Relaxed crystal structures

La2S3 (Pnma), relaxed in r2SCAN+D4:
{"group": "Pnma", "cell": {"a": 7.598, "b": 4.152, "c": 15.86}, "sites": [["La", "4c", 0.7644, 0.25, 0.5442], ["La", "4c", 0.1455, 0.25, 0.2045], ["S", "4c", 0.011, 0.25, 0.3904], ["S", "4c", 0.8715, 0.25, 0.9329], ["S", "4c", 0.6463, 0.25, 0.7197]]}

La2SeS2 (Pnma), relaxed in r2SCAN+D4:
{"group": "Pnma", "cell": {"a": 7.759, "b": 4.155, "c": 16.096}, "sites": [["La", "4c", 0.753, 0.25, 0.5428], ["La", "4c", 0.1409, 0.25, 0.2063], ["Se", "4c", 0.0073, 0.25, 0.3902], ["S", "4c", 0.8744, 0.25, 0.9314], ["S", "4c", 0.6496, 0.25, 0.7185]]}

LaAcSeS2 (Pnma), relaxed in r2SCAN+D4:
{"group": "Pnma", "cell": {"a": 7.851, "b": 4.251, "c": 16.312}, "sites": [["La", "4c", 0.7545, 0.25, 0.543], ["Ac", "4c", 0.1416, 0.25, 0.2035], ["Se", "4c", 0.01, 0.25, 0.3926], ["S", "4c", 0.874, 0.25, 0.9363], ["S", "4c", 0.6494, 0.25, 0.716]]}

Ac2SeS2 (Pnma), relaxed in r2SCAN+D4:
{"group": "Pnma", "cell": {"a": 7.974, "b": 4.296, "c": 16.584}, "sites": [["Ac", "4c", 0.7546, 0.25, 0.5431], ["Ac", "4c", 0.1417, 0.25, 0.2056], ["Se", "4c", 0.0058, 0.25, 0.3894], ["S", "4c", 0.8741, 0.25, 0.9322], ["S", "4c", 0.6486, 0.25, 0.7183]]}

YAcSeS2 (Pnma), relaxed in r2SCAN+D4:
{"group": "Pnma", "cell": {"a": 7.708, "b": 4.159, "c": 15.836}, "sites": [["Y", "4c", 0.7584, 0.25, 0.5434], ["Ac", "4c", 0.1404, 0.25, 0.1992], ["Se", "4c", 0.0134, 0.25, 0.3969], ["S", "4c", 0.873, 0.25, 0.9438], ["S", "4c", 0.6527, 0.25, 0.7114]]}

BiCuSCl2 (Cmcm), relaxed in r2SCAN+D4:
{"group": "Cmcm", "cell": {"a": 4.021, "b": 12.635, "c": 8.473}, "sites": [["Cu", "4a", 0, 0, 0], ["Bi", "4c", 0, 0.7048, 0.25], ["S", "4c", 0, 0.0635, 0.25], ["Cl", "8f", 0, 0.3532, 0.0625]]}

BiCuSeCl2 (Pnma), relaxed in r2SCAN+D4:
{"group": "Pnma", "cell": {"a": 8.712, "b": 4.035, "c": 13.13}, "sites": [["Cu", "4c", 0.9618, 0.25, 0.2983], ["Bi", "4c", 0.2297, 0.25, 0.9496], ["Se", "4c", 0.241, 0.25, 0.3057], ["Cl", "4c", 0.0632, 0.25, 0.5984], ["Cl", "4c", 0.4382, 0.25, 0.6003]]}

Ac2SeS2 (Pnma), relaxed in r2SCAN+D4:
{"group": "Pnma", "cell": {"a": 11.81, "b": 4.263, "c": 11.315}, "sites": [["Ac", "4c", 0.9942, 0.25, 0.1833], ["Ac", "4c", 0.3114, 0.25, 0.0005], ["S", "4c", 0.0433, 0.25, 0.6265], ["Se", "4c", 0.2321, 0.25, 0.2958], ["S", "4c", 0.3795, 0.25, 0.5542]]}

Ac2SeS2 (P-3m1), relaxed in r2SCAN+D4:
{"group": "P-3m1", "cell": {"a": 4.831, "c": 7.519}, "sites": [["Ac", "2d", "1/3", "2/3", 0.2481], ["Se", "1a", 0, 0, 0], ["S", "2d", "1/3", "2/3", 0.6445]]}
